Relaxed point defects in SnO2 (P42/mnm)

Each is one defect in a periodic cell, named by the atoms that it adds and removes. Nearby atoms may have rearranged, and its site needn't be the most stable one. Unless it was free, the lattice is the bulk crystal's, which may come from another functional.

One interstitial P atom (O48PSn24, charge +1), loosely relaxed in r2SCAN:
73
Lattice="9.52 0 0 0 9.52 0 0 0 9.6024" pbc="T T T"
Sn 4.761 0.026 0.014
O 6.244 1.451 0.05
O 3.302 3.231 0.022
O 7.918 7.985 0.004
P 0.649 1.228 0.536
O 3.84 5.608 1.549
O 3.887 0.931 1.643
O 8.891 1.202 1.558
Sn 7.135 2.445 1.608
O 5.65 3.816 1.643
O 0.989 3.941 1.572
O 8.607 5.72 1.584
Sn 7.058 7.069 1.611
O 5.654 8.553 1.589
Sn 2.452 2.395 1.715
Sn 2.51 7.101 1.657
O 0.957 8.417 1.839
O 8.018 8.132 3.141
Sn 4.832 0.01 3.222
O 6.334 1.419 3.177
O 8.087 3.349 3.19
Sn 0.038 4.796 3.187
Sn 4.75 4.773 3.226
O 1.566 6.161 3.22
O 6.199 6.215 3.225
O 3.408 8.045 3.222
O 1.467 1.433 3.319
O 3.318 3.319 3.262
Sn 0.039 9.483 3.282
O 3.846 0.936 4.795
O 8.59 0.923 4.789
Sn 2.358 2.378 4.839
Sn 7.195 2.409 4.808
O 5.737 3.825 4.768
O 0.919 3.853 4.798
O 3.872 5.673 4.819
O 8.606 5.727 4.761
Sn 2.433 7.168 4.792
Sn 7.16 7.183 4.786
O 5.737 8.644 4.826
O 0.947 8.597 4.852
O 1.52 6.234 6.325
Sn 9.483 0.042 6.413
Sn 4.754 0.061 6.41
O 1.421 1.531 6.439
O 6.195 1.507 6.38
O 3.373 3.299 6.353
O 8.157 3.284 6.44
Sn 4.833 4.711 6.376
Sn 0.014 4.845 6.374
O 6.207 6.198 6.356
O 3.445 8.02 6.367
O 8.083 8.005 6.401
O 1.105 8.506 7.734
Sn 2.388 2.549 7.939
Sn 2.531 7.055 7.912
O 8.408 0.649 7.97
O 3.747 0.951 8.047
Sn 7.214 2.277 8.006
O 5.713 3.755 7.98
O 1.2 4.271 7.952
O 3.877 5.588 8.012
O 8.575 5.732 7.992
Sn 7.037 7.112 7.955
O 5.642 8.615 8.009
O 0.598 2.226 8.969
Sn 0.26 8.508 9.506
O 7.96 3.411 9.6
Sn 4.816 4.648 9.583
Sn 9.514 4.757 9.563
O 6.162 6.169 9.584
O 1.262 6.531 9.585
O 3.274 8.079 9.598

One interstitial P atom (O48PSn24, charge +3), loosely relaxed in r2SCAN:
73
Lattice="9.52 0 0 0 9.52 0 0 0 9.6024" pbc="T T T"
Sn 9.166 0.086 0.007
O 6.267 1.524 0
O 8.145 3.224 0.001
O 3.356 3.29 0.002
Sn 4.803 4.777 0
Sn 9.494 4.75 0
O 6.155 6.302 0.001
O 8.038 8.001 0.004
Sn 5.127 9.446 0.001
O 3.479 0.677 1.227
O 1.308 8.848 1.201
Sn 7.14 2.469 1.638
O 0.955 3.884 1.595
O 5.736 3.917 1.599
O 3.825 5.643 1.6
O 8.563 5.609 1.603
Sn 7.16 7.059 1.64
O 8.547 0.935 1.677
Sn 2.426 2.532 1.651
Sn 2.351 6.991 1.651
O 5.751 8.592 1.667
O 6.078 1.497 3.138
O 8.22 8.03 3.142
Sn 0.018 0.08 3.249
O 1.492 1.487 3.16
O 8.085 3.247 3.246
O 3.438 3.253 3.218
Sn 9.492 4.723 3.228
Sn 4.805 4.801 3.228
O 1.339 6.272 3.219
O 6.214 6.276 3.247
O 3.285 8.037 3.16
Sn 4.751 9.453 3.234
O 3.784 0.841 4.803
O 8.522 0.905 4.812
Sn 7.051 2.341 4.802
Sn 2.421 2.377 4.8
O 0.994 3.85 4.799
O 5.725 3.878 4.8
O 8.574 5.647 4.803
O 3.784 5.676 4.804
Sn 2.357 7.151 4.801
Sn 7.251 7.184 4.802
O 5.78 8.622 4.793
O 0.996 8.686 4.805
Sn 0.03 0.076 6.372
O 1.491 1.495 6.442
O 8.085 3.25 6.358
O 3.439 3.255 6.382
Sn 9.491 4.724 6.375
Sn 4.807 4.802 6.375
O 1.338 6.272 6.381
O 6.213 6.282 6.36
O 3.291 8.035 6.443
Sn 4.765 9.445 6.358
O 6.082 1.496 6.463
O 8.222 8.033 6.465
O 8.55 0.934 7.938
Sn 2.352 6.988 7.948
O 5.753 8.597 7.935
Sn 2.426 2.54 7.95
Sn 7.141 2.467 7.965
O 0.954 3.888 8.003
O 5.736 3.916 8.001
O 3.823 5.638 8.006
O 8.562 5.611 8.004
Sn 7.162 7.063 7.968
O 3.467 0.679 8.392
O 1.302 8.85 8.369
P 2.384 0.003 9.593
O 1.454 1.408 9.601
O 1.422 6.237 9.6
O 3.321 8.121 9.595

One interstitial P atom (O48PSn24, charge +5), loosely relaxed in r2SCAN:
73
Lattice="9.52 0 0 0 9.52 0 0 0 9.6024" pbc="T T T"
O 6.14 1.455 0.051
O 1.376 1.51 0.26
O 3.779 0.661 1.573
O 8.885 1.221 1.59
P 0.755 2.034 1.578
Sn 7.09 2.447 1.575
Sn 3.816 2.567 1.579
O 0.768 3.561 1.579
O 5.484 3.749 1.573
O 8.635 5.649 1.572
O 3.865 5.684 1.575
Sn 2.366 7.094 1.574
Sn 7.165 7.095 1.574
O 5.708 8.51 1.576
O 0.855 8.563 1.574
O 1.396 1.511 2.888
O 6.133 1.461 3.099
O 8.02 3.319 3.155
O 3.29 3.437 3.237
Sn 9.441 4.815 3.245
O 1.434 6.171 3.167
O 6.3 6.203 3.186
O 3.284 7.983 3.18
O 8.015 8.062 3.166
Sn 4.799 9.347 3.209
Sn 4.765 4.952 3.268
Sn 0.018 9.305 3.271
O 3.77 0.916 4.681
O 8.629 0.934 4.694
O 0.884 3.767 4.726
O 5.684 3.84 4.737
Sn 2.407 2.427 4.795
Sn 7.102 2.356 4.769
O 8.588 5.701 4.826
Sn 2.368 7.098 4.81
Sn 7.146 7.154 4.829
O 0.993 8.619 4.834
O 5.688 8.591 4.829
O 3.846 5.718 4.851
Sn 4.675 0.034 6.376
Sn 9.503 0.076 6.375
O 6.167 1.45 6.376
O 1.459 1.493 6.377
O 8.063 3.236 6.378
O 3.335 3.311 6.374
Sn 4.821 4.727 6.375
Sn 9.511 4.697 6.377
O 1.443 6.15 6.374
O 6.237 6.201 6.378
O 3.275 8.08 6.375
O 8.092 8.117 6.376
O 3.845 5.712 7.901
O 8.586 5.699 7.927
Sn 2.371 7.097 7.939
Sn 7.147 7.155 7.927
O 0.993 8.614 7.914
O 5.688 8.591 7.923
Sn 2.412 2.428 7.954
Sn 7.102 2.351 7.985
O 0.889 3.769 8.023
O 5.682 3.835 8.014
O 3.773 0.916 8.071
O 8.628 0.93 8.057
O 3.285 3.432 9.521
Sn 9.446 4.813 9.504
Sn 4.764 4.946 9.485
Sn 0.023 9.305 9.477
Sn 4.8 9.348 9.545
O 8.033 3.309 9.598
O 1.437 6.171 9.582
O 6.297 6.203 9.565
O 3.283 7.985 9.57
O 8.017 8.065 9.587

One interstitial P atom (O48PSn24, charge +2, atomic moments summing to 0.9 μB), loosely relaxed in r2SCAN:
73
Lattice="9.52 0 0 0 9.52 0 0 0 9.6024" pbc="T T T"
Sn 9.172 0.074 0.023
O 1.445 1.399 0.006
O 3.354 3.289 0.001
Sn 4.804 4.769 0
Sn 9.493 4.761 0.002
O 1.422 6.24 0
O 6.156 6.29 0.009
O 8.068 7.97 0.019
O 3.47 0.678 1.225
O 1.342 8.842 1.165
Sn 7.136 2.464 1.622
O 0.959 3.905 1.592
O 5.737 3.914 1.598
O 3.817 5.635 1.594
O 8.555 5.611 1.607
O 5.756 8.604 1.649
O 8.509 0.937 1.662
Sn 2.418 2.538 1.65
Sn 2.354 6.996 1.655
Sn 7.146 7.058 1.65
O 6.088 1.507 3.134
O 1.469 1.538 3.157
O 3.436 3.267 3.215
O 8.091 3.26 3.226
Sn 9.493 4.733 3.229
Sn 4.798 4.793 3.225
O 1.342 6.275 3.229
O 6.182 6.266 3.244
O 3.306 8.014 3.167
O 8.154 8.001 3.175
Sn 4.764 9.452 3.224
Sn 0.031 0.035 3.25
O 3.768 0.855 4.739
O 8.535 0.901 4.809
Sn 2.411 2.384 4.79
Sn 7.087 2.353 4.788
O 0.998 3.865 4.798
O 5.737 3.882 4.797
O 8.56 5.642 4.807
O 3.78 5.66 4.805
Sn 2.368 7.145 4.814
Sn 7.21 7.169 4.817
O 5.765 8.624 4.793
O 1.015 8.672 4.875
Sn 0.016 0.077 6.38
O 1.472 1.517 6.437
O 6.139 1.521 6.433
O 3.438 3.251 6.375
O 8.116 3.258 6.359
Sn 9.5 4.731 6.378
Sn 4.805 4.793 6.374
O 1.344 6.257 6.387
O 6.208 6.265 6.379
O 3.314 7.99 6.447
Sn 4.753 9.484 6.353
O 8.211 8.021 6.47
Sn 2.423 2.535 7.948
O 5.789 8.592 7.94
O 8.542 0.925 7.955
Sn 7.153 2.472 7.955
O 0.96 3.894 8.011
O 5.742 3.916 7.997
O 3.82 5.621 8.01
O 8.561 5.612 8.005
Sn 2.359 6.988 7.952
Sn 7.163 7.063 7.981
O 3.442 0.688 8.425
O 1.311 8.852 8.37
P 2.391 0.003 9.597
O 6.231 1.558 9.583
O 8.142 3.239 9.594
O 3.338 8.128 9.59
Sn 5.127 9.455 9.581

One interstitial P atom (O48PSn24, charge +4, atomic moments summing to 0.8 μB), loosely relaxed in r2SCAN:
73
Lattice="9.52 0 0 0 9.52 0 0 0 9.6024" pbc="T T T"
O 6.143 1.451 0.049
O 1.385 1.507 0.255
O 3.777 0.647 1.576
O 8.891 1.23 1.585
P 0.768 2.034 1.576
Sn 7.089 2.449 1.575
Sn 3.795 2.565 1.579
O 0.772 3.563 1.574
O 5.481 3.748 1.572
O 3.864 5.693 1.575
O 8.633 5.65 1.573
Sn 2.367 7.098 1.575
Sn 7.164 7.093 1.575
O 5.712 8.505 1.576
O 0.859 8.557 1.573
O 1.397 1.508 2.892
O 6.137 1.456 3.102
O 8.022 3.322 3.156
O 3.288 3.449 3.247
Sn 9.442 4.815 3.247
O 1.435 6.17 3.168
O 6.298 6.202 3.188
O 3.286 7.983 3.185
O 8.017 8.062 3.166
Sn 4.799 9.35 3.209
Sn 4.761 4.949 3.266
Sn 0.021 9.308 3.271
O 3.774 0.915 4.687
O 8.626 0.934 4.698
O 0.881 3.768 4.729
O 5.687 3.84 4.738
Sn 2.409 2.427 4.795
Sn 7.102 2.354 4.768
O 8.587 5.705 4.827
Sn 2.368 7.098 4.81
Sn 7.146 7.155 4.828
O 0.991 8.613 4.836
O 5.689 8.588 4.83
O 3.851 5.723 4.855
Sn 4.674 0.034 6.378
Sn 9.503 0.076 6.376
O 6.166 1.449 6.376
O 1.46 1.492 6.377
O 8.059 3.239 6.377
O 3.337 3.313 6.374
Sn 4.822 4.726 6.375
Sn 9.508 4.697 6.377
O 1.441 6.148 6.374
O 6.238 6.198 6.377
O 3.274 8.08 6.376
O 8.09 8.117 6.376
O 3.848 5.718 7.898
O 8.586 5.703 7.927
Sn 2.369 7.097 7.94
Sn 7.146 7.155 7.926
O 0.99 8.609 7.911
O 5.688 8.587 7.923
Sn 2.412 2.428 7.955
Sn 7.102 2.351 7.985
O 0.886 3.771 8.018
O 5.686 3.837 8.012
O 3.775 0.914 8.07
O 8.626 0.932 8.054
O 3.285 3.443 9.51
Sn 9.446 4.812 9.504
Sn 4.76 4.944 9.485
Sn 0.021 9.306 9.477
Sn 4.8 9.349 9.546
O 8.031 3.314 9.595
O 1.437 6.169 9.582
O 6.295 6.2 9.564
O 3.285 7.983 9.566
O 8.016 8.062 9.586
